Relaxed surfaces of RhBe2 (I4/mmm)

Miller indices refer to the conventional cell with roughly a = 2.8 Å, c = 7.5 Å. A slab's termination, or an adsorbate's site, needn't be the most stable one. Unless it was free, the lattice is the bulk crystal's, which may come from another functional.

A (001) slab (8 Be and 4 Rh atoms), relaxed in r2SCAN:
12
Lattice="2.8225 0 0 0 2.8225 0 0 0 27.939" pbc="T T F"
Be 0 0 7.324
Rh 1.411 1.411 8.397
Be 0 0 9.672
Be 1.411 1.411 10.869
Rh 0 0 12.115
Be 1.411 1.411 13.33
Be 0 0 14.609
Rh 1.411 1.411 15.824
Be 0 0 17.07
Be 1.411 1.411 18.267
Rh 0 0 19.542
Be 1.411 1.411 20.615
